Relaxed point defects in Ag3SbSe4 (I-42m)

Each is one defect in a periodic cell, named by the atoms that it adds and removes. Nearby atoms may have rearranged, and its site needn't be the most stable one. Unless it was free, the lattice is the bulk crystal's, which may come from another functional.

One interstitial Fe atom (Ag18FeSb6Se24, atomic moments summing to 2.2 μB), loosely relaxed in r2SCAN:
49
Lattice="3.0379 -9.1136 -5.9952 3.0379 9.1136 -5.9952 9.1136 -3.0379 5.9952" pbc="T T T"
Ag 5.981 -3.045 -9.255
Ag 8.812 -0.108 -8.815
Se 7.409 -4.565 -7.638
Se 10.673 -1.629 -7.553
Se 4.716 -1.448 -7.577
Se 4.599 4.614 -7.521
Se 7.512 1.597 -7.447
Sb 6.154 -6.152 -6.044
Ag 8.909 -3.175 -6.02
Sb 6.1 0.033 -6.031
Sb 12.123 0.073 -5.903
Ag 3.357 -2.78 -5.779
Se 7.472 4.476 -4.723
Se 4.572 7.564 -4.672
Se 10.608 -4.661 -4.575
Se 7.602 -1.408 -4.563
Se 4.753 -4.619 -4.541
Se 13.609 -1.424 -4.465
Se 4.581 1.4 -4.547
Se 10.678 1.514 -4.378
Se 7.657 -7.77 -4.161
Ag 3.069 -5.965 -3.098
Ag 12.176 -3.144 -3.134
Ag 5.954 3.075 -3.062
Ag 9.049 5.612 -3.055
Ag 6.178 -3.008 -3.017
Ag 9.327 -6.189 -2.859
Ag 9.175 -0.072 -2.911
Ag 2.976 0.049 -2.917
Se 7.76 -4.487 -1.56
Se 10.676 -1.682 -1.554
Se 7.583 1.583 -1.613
Se 1.493 1.726 -1.598
Se 4.557 -1.554 -1.516
Se 10.612 4.456 -1.38
Se 10.697 -7.446 -1.034
Ag 12.143 -11.954 -0.075
Ag 6.318 -6.105 -0.095
Sb 3.041 -3.023 -0.097
Ag 12.139 -0.049 -0.087
Ag 6.141 0.09 -0.056
Sb 9.101 -2.965 0.01
Sb 9.038 2.978 -0.044
Se 10.454 1.458 1.403
Se 10.608 -4.444 1.464
Se 7.463 -1.493 1.802
Fe 5.246 -0.878 2.331
Ag 9.173 -5.965 2.99
Ag 8.87 0.295 3.159

One interstitial Fe atom (Ag18FeSb6Se24, charge +1, atomic moments summing to 3 μB), relaxed in r2SCAN:
49
Lattice="3.0379 -9.1136 -5.9952 3.0379 9.1136 -5.9952 9.1136 -3.0379 5.9952" pbc="T T T"
Ag 8.938 0.058 -9.101
Ag 6.067 -3.026 -8.895
Se 7.617 -4.588 -7.478
Se 4.515 -1.426 -7.485
Se 10.581 -1.3 -7.517
Se 7.486 1.463 -7.439
Se 4.618 4.57 -7.417
Ag 3.087 -8.927 -6.017
Sb 6.107 -6.034 -6.035
Ag 9.061 -2.865 -6.016
Sb 5.998 0.015 -5.99
Ag 3.057 3.039 -5.931
Ag 9.028 2.961 -5.915
Sb 6.039 6.06 -5.935
Se 7.489 -7.56 -4.562
Se 4.634 -4.622 -4.544
Se 7.421 -1.443 -4.486
Se 13.619 -1.36 -4.533
Se 4.552 1.425 -4.455
Se 10.69 1.477 -4.464
Se 7.594 4.679 -4.46
Se 4.493 7.517 -4.546
Se 10.537 -4.284 -4.354
Ag 9.091 -6.071 -3.144
Ag 9.018 0.047 -3.057
Ag 6.049 3.063 -3.086
Ag 3.063 -6.036 -2.987
Ag 6.08 -3.107 -2.955
Ag 3.026 -0.104 -2.951
Ag 12.192 -2.835 -2.928
Ag 12.121 2.983 -2.877
Se 1.64 1.633 -1.556
Se 10.72 4.77 -1.613
Se 10.511 -7.606 -1.52
Se 7.536 -4.713 -1.513
Se 4.492 -1.662 -1.441
Se 10.387 -1.496 -1.309
Se 7.728 1.633 -1.329
Ag 12.172 -6.163 -0.053
Sb 9.077 -9.062 -0.015
Sb 9.103 -3.405 0.026
Ag 6.001 -0.014 -0.028
Fe 9.081 0.096 0.011
Sb 9.052 3.569 -0.017
Se 7.801 -1.509 1.344
Se 10.405 1.703 1.313
Se 10.667 -4.71 1.569
Ag 9.131 0.092 3.045
Ag 5.988 -2.877 3.069
